Relaxed surfaces of In (Cmce)

Miller indices refer to the conventional cell with roughly a = 5.1 Å, b = 8.7 Å, c = 5.1 Å. A slab's termination, or an adsorbate's site, needn't be the most stable one. Unless it was free, the lattice is the bulk crystal's, which may come from another functional.

A (112) slab (In28), relaxed in r2SCAN+rVV10 with the first 14 atoms held:
28
Lattice="5.0215 0 0 -0.1732 10.1743 0 0 0 29.7514" pbc="T T F"
In 2.56 2.373 11.528
In 4.886 4 11.591
In 3.587 6.747 11.942
In 1.261 5.998 13.388
In -0.038 8.746 13.739
In 2.462 0.198 13.802
In 1.163 2.946 14.153
In 3.858 2.197 15.598
In 2.56 4.944 15.949
In 4.886 6.571 16.013
In 3.587 9.318 16.364
In 1.261 8.569 17.809
In 0.135 1.143 18.16
In 2.462 2.769 18.223
In 3.753 1.215 8.394
In 3.672 4.809 8.685
In 3.649 7.923 8.684
In 1.191 3.111 8.872
In 1.159 9.737 9.45
In 1.139 6.395 9.914
In 3.769 9.845 11.25
In 1.08 5.472 18.501
In 3.709 8.921 19.837
In 3.689 5.579 20.301
In 3.83 2.031 20.88
In 1.349 0.333 21.066
In 1.199 7.394 21.067
In 1.268 3.927 21.357

A (131) slab (In28), relaxed in r2SCAN+rVV10 with the first 16 atoms held:
28
Lattice="7.1676 0 0 1.83 6.9926 0 0 0 30.3577" pbc="T T F"
In 3.438 6.258 11.536
In 7.803 5.121 11.677
In 3.146 3.237 11.92
In 7.511 2.1 12.061
In 5.258 2.051 13.789
In 2.455 0.914 13.93
In 6.796 6.023 14.174
In 3.993 4.886 14.315
In 1.74 4.837 16.043
In 6.105 3.7 16.184
In 1.448 1.816 16.427
In 5.812 0.679 16.568
In 3.56 0.63 18.296
In 2.587 6.486 18.437
In 5.097 4.602 18.681
In 2.294 3.465 18.822
In 2.57 5.192 8.541
In 2 1.079 8.562
In 7.298 3.446 9.048
In 4.325 2.836 9.279
In 5.629 5.868 9.592
In 6.3 0.576 9.703
In 4.77 2.154 20.655
In 7.271 3.855 20.766
In 8.575 6.886 21.079
In 5.602 6.277 21.31
In 1.902 1.651 21.795
In 3.163 4.531 21.817

A (221) slab (In28), relaxed in r2SCAN+rVV10:
28
Lattice="5.0215 0 0 2.4241 11.1345 0 0 0 28.0673" pbc="T T F"
In 3.413 9.82 7.651
In 5.912 7.943 7.958
In 0.767 2.033 8.234
In 3.448 0.214 8.621
In 1.375 4.975 9.121
In 3.46 7.528 9.849
In 2.425 2.202 10.742
In 3.962 4.734 10.748
In 6.079 9.158 10.917
In 5.022 0.687 11.367
In 2.402 6.859 12.647
In 3.877 9.537 12.749
In 3.791 2.76 13.305
In 5.065 5.508 13.446
In 0.13 0.416 14.621
In 1.404 3.164 14.763
In 3.742 7.522 15.319
In 5.217 10.199 15.421
In 5.194 5.236 16.701
In 6.562 7.9 17.151
In 1.233 1.19 17.319
In 2.77 3.722 17.326
In 4.159 9.53 18.218
In 3.82 0.948 18.946
In 1.747 5.71 19.446
In 4.428 3.891 19.833
In 6.729 9.116 20.11
In 4.206 7.239 20.416

A (041) slab (In28), relaxed in r2SCAN+rVV10:
28
Lattice="5.1074 0 0 -2.5537 11.1055 0 0 0 28.4367" pbc="T T F"
In 2.561 6.265 7.976
In -0.016 1.677 8.25
In -0.013 10.955 8.493
In 0.01 7.863 8.892
In 2.538 3.28 9.095
In -0.018 4.812 9.669
In 2.546 10.825 10.693
In 2.56 7.78 10.783
In 2.55 1.324 11.361
In 0.001 9.285 11.795
In -0.006 4.648 12.562
In -0.003 1.607 13.146
In 2.548 6.271 13.241
In 2.551 3.233 13.737
In 0.003 9.217 14.699
In 0.006 6.179 15.195
In 2.557 10.843 15.291
In 2.559 7.802 15.875
In 2.552 3.165 16.642
In 2.557 0.02 17.076
In 0.008 1.625 17.743
In -0.006 4.67 17.654
In 2.571 7.638 18.768
In 0.016 9.17 19.342
In 2.543 4.587 19.545
In 2.566 1.495 19.944
In 2.57 10.773 20.187
In -0.007 6.185 20.461

A (041) slab (In40), relaxed in r2SCAN+rVV10:
40
Lattice="5.1074 0 0 -2.5537 11.1055 0 0 0 34.4105" pbc="T T F"
In 2.549 6.329 7.913
In -0.007 1.698 8.21
In -0.001 10.975 8.498
In -0.006 7.888 8.913
In 2.546 3.331 9.046
In -0.011 4.843 9.619
In 2.548 10.885 10.684
In 2.551 7.836 10.769
In 2.55 1.422 11.337
In -0.004 9.37 11.768
In -0.006 4.616 12.502
In -0.003 1.626 13.152
In 2.548 6.251 13.17
In 2.549 3.26 13.764
In -0.005 9.276 14.63
In -0.003 6.265 15.067
In 2.55 10.852 15.287
In 2.55 7.835 15.775
In 2.553 2.907 16.611
In -0.001 11.01 17.137
In 0.001 4.467 17.273
In 0 1.465 17.799
In 2.557 7.643 18.635
In 2.558 4.625 19.124
In 0.003 9.213 19.343
In 0.005 6.201 19.78
In 0.005 1.112 20.646
In 2.56 9.226 21.241
In 2.557 2.746 21.259
In 0.006 10.862 21.909
In 0.004 6.108 22.643
In 0.004 2.95 23.073
In 2.557 7.641 23.642
In 2.56 4.593 23.726
In 0.011 10.634 24.791
In 0.007 1.042 25.365
In 0.006 7.589 25.498
In 0.001 4.503 25.913
In 2.561 2.674 26.2
In 2.559 9.149 26.498

A (221) slab (In28), relaxed in r2SCAN+rVV10 with the first 12 atoms held:
28
Lattice="5.0215 0 0 2.4241 11.1345 0 0 0 28.7327" pbc="T T F"
In 3.858 0.129 11.462
In 1.163 4.569 11.876
In 2.56 7.245 12.128
In 2.462 2.153 13.23
In 3.858 4.828 13.483
In 6.185 9.268 13.896
In 5.157 0.809 14.148
In 2.462 6.852 15.25
In 3.858 9.527 15.503
In 3.761 2.832 15.916
In 5.157 5.508 16.168
In 5.059 0.416 17.27
In 3.711 4.982 7.875
In 6.031 9.911 8.417
In 3.564 8.082 8.576
In 1.18 3.374 8.801
In 6.157 6.504 9.382
In 1.221 0.348 9.657
In 3.68 3.011 10.527
In 4.907 8.642 11.284
In 1.463 3.114 17.679
In 3.479 7.675 17.937
In 5.269 9.996 18.296
In 3.982 4.786 18.891
In 6.087 7.025 19.397
In 1.481 0.875 19.926
In 4.014 2.235 20.617
In 1.551 4.165 20.744

A (201) slab (In28), relaxed in r2SCAN+rVV10:
28
Lattice="7.1676 0 0 1.9514 6.8969 0 0 0 29.9435" pbc="T T F"
In 5.193 3.984 7.86
In 4.032 0.276 7.951
In 2.288 2.652 8.59
In 2.561 5.61 9.048
In 6.65 1.438 9.112
In 5.169 5.668 10.542
In 7.516 4.046 10.58
In 4.146 1.493 11.009
In 3.118 4.009 11.911
In 6.859 1.549 12.303
In 3.905 6.871 12.996
In 7.79 4.193 13.645
In 6.751 6.83 13.906
In 3.453 4.337 14.896
In 5.677 2.567 15.048
In 2.379 0.075 16.038
In 1.339 2.711 16.298
In 5.224 0.034 16.948
In 2.27 5.356 17.641
In 6.012 2.896 18.033
In 4.983 5.412 18.935
In 3.96 1.237 19.401
In 1.613 2.858 19.363
In 2.479 5.467 20.831
In 6.569 1.295 20.896
In 6.842 4.253 21.354
In 5.097 6.629 21.993
In 3.936 2.92 22.084

A (201) slab (In40), relaxed in r2SCAN+rVV10:
40
Lattice="7.1676 0 0 1.9514 6.8969 0 0 0 36.7977" pbc="T T F"
In 5.229 4.022 7.891
In 4.048 0.275 8.007
In 2.318 2.659 8.578
In 2.593 5.618 9.044
In 6.672 1.444 9.123
In 7.54 4.053 10.556
In 5.191 5.663 10.601
In 4.156 1.497 11.042
In 3.097 4.005 11.899
In 6.853 1.58 12.308
In 3.865 6.858 12.989
In 7.754 4.2 13.641
In 6.747 6.846 13.926
In 3.428 4.28 14.888
In 5.674 2.564 15.096
In 2.342 0.084 15.955
In 1.274 2.686 16.306
In 5.112 0.16 17.041
In 2.144 5.39 17.475
In 5.969 2.834 18.156
In 4.991 5.454 18.641
In 1.647 2.898 19.323
In 3.896 1.232 19.756
In 2.517 5.603 20.491
In 6.666 1.308 20.843
In 5.285 5.725 21.702
In 7.531 4.009 21.91
In 4.212 1.443 22.872
In 3.206 4.088 23.157
In 7.094 1.431 23.808
In 4.106 6.709 24.489
In 7.862 4.284 24.899
In 6.804 6.792 25.755
In 5.768 2.626 26.197
In 3.419 4.236 26.242
In 4.288 6.845 27.674
In 1.198 2.671 27.754
In 8.641 5.63 28.219
In 4.96 1.117 28.791
In 5.73 4.266 28.906

A (210) slab (In36), relaxed in r2SCAN+rVV10 with the first 16 atoms held:
36
Lattice="5.1146 0 0 0 18.0331 0 0 0 26.1264" pbc="T T F"
In 2.994 2.851 10.844
In 4.678 11.868 10.844
In 2.121 5.442 11.609
In 0.436 14.459 11.609
In 4.678 6.998 12.068
In 2.994 16.014 12.068
In 2.121 0.572 12.834
In 0.436 9.589 12.834
In 4.678 2.128 13.293
In 2.994 11.144 13.293
In 0.436 4.719 14.058
In 2.121 13.736 14.058
In 2.994 6.274 14.517
In 4.678 15.291 14.517
In 2.121 8.866 15.283
In 0.436 17.882 15.283
In 0.141 3.086 7.965
In 2.83 1.031 8.182
In 2.745 4.667 8.28
In 2.062 15.837 8.752
In 0.323 6.247 9.087
In 2.27 13.048 9.41
In 2.947 7.66 9.578
In 4.647 16.712 9.641
In 2.075 10.258 10.344
In 0.429 1.288 10.415
In 2.986 1.412 15.712
In 4.632 10.475 15.783
In 2.09 4.021 16.485
In 0.389 13.074 16.548
In 4.827 7.685 16.716
In 2.88 14.486 17.039
In 4.619 4.896 17.375
In 0.188 16.067 17.846
In 0.273 1.669 17.944
In 2.698 17.647 18.162
